Relaxed point defects in Hf2AlN (P63/mmc)

Each is one defect in a periodic cell, named by the atoms that it adds and removes. Nearby atoms may have rearranged, and its site needn't be the most stable one. Unless it was free, the lattice is the bulk crystal's, which may come from another functional.

One interstitial N atom (Al18Hf36N19), relaxed in r2SCAN with the lattice free:
73
Lattice="4.7816 8.2819 0 4.7816 -8.2819 0 0 0 -14.2368" pbc="T T T"
N 4.783 -2.766 -14.226
N 3.19 -0.006 -14.226
N 6.376 -0.006 -14.226
N 4.783 2.76 -14.226
N 3.194 5.513 -14.226
N 6.372 5.513 -14.226
Hf 4.783 -4.62 -12.978
Hf 1.584 0.921 -12.978
Hf 7.982 0.921 -12.978
Hf 3.188 3.675 -12.952
Hf 6.378 3.675 -12.952
Hf 4.783 6.437 -12.952
Hf 3.193 -1.844 -12.947
Hf 6.373 -1.844 -12.947
Hf 4.783 0.91 -12.947
Al 4.783 -6.447 -10.681
Al 3.208 -3.708 -10.681
Al 6.358 -3.708 -10.681
Al 1.586 -0.899 -10.681
Al 4.783 -0.926 -10.681
Al 7.98 -0.899 -10.681
Al 3.161 1.829 -10.681
Al 6.405 1.829 -10.681
Al 4.783 4.595 -10.681
Hf 4.783 -4.62 -8.383
Hf 3.193 -1.844 -8.415
Hf 6.373 -1.844 -8.415
Hf 1.584 0.921 -8.383
Hf 4.783 0.91 -8.415
Hf 7.982 0.921 -8.383
Hf 3.188 3.675 -8.41
Hf 6.378 3.675 -8.41
Hf 4.783 6.437 -8.41
N 3.194 -5.529 -7.112
N 4.783 -2.766 -7.135
N 0.002 -0.001 -7.112
N 3.19 -0.006 -7.135
N 6.376 -0.006 -7.135
N 1.591 2.752 -7.112
N 4.783 2.76 -7.136
N 3.194 5.513 -7.136
N 6.372 5.513 -7.136
Hf 3.187 -3.68 -5.86
Hf 6.38 -3.68 -5.86
Hf 1.6 -0.931 -5.86
Hf 7.967 -0.931 -5.86
Hf 3.196 1.834 -5.86
Hf 6.37 1.834 -5.86
Hf 4.783 4.595 -5.853
Hf 4.783 -0.926 -5.845
Hf 4.783 -6.447 -5.703
N 4.783 -6.447 -3.562
Al 4.783 -4.485 -3.562
Al 3.197 -1.842 -3.562
Al 6.37 -1.842 -3.562
Al 1.701 0.854 -3.562
Al 4.783 0.906 -3.562
Al 7.866 0.854 -3.562
Al 3.188 3.675 -3.562
Al 6.378 3.675 -3.562
Al 4.783 6.437 -3.562
Hf 4.783 -6.447 -1.422
Hf 3.187 -3.68 -1.264
Hf 6.38 -3.68 -1.264
Hf 1.6 -0.931 -1.264
Hf 4.783 -0.926 -1.28
Hf 7.967 -0.931 -1.264
Hf 3.196 1.834 -1.264
Hf 6.37 1.834 -1.264
Hf 4.783 4.595 -1.272
N 3.194 -5.529 -0.013
N 0.002 -0.001 -0.013
N 1.591 2.752 -0.013
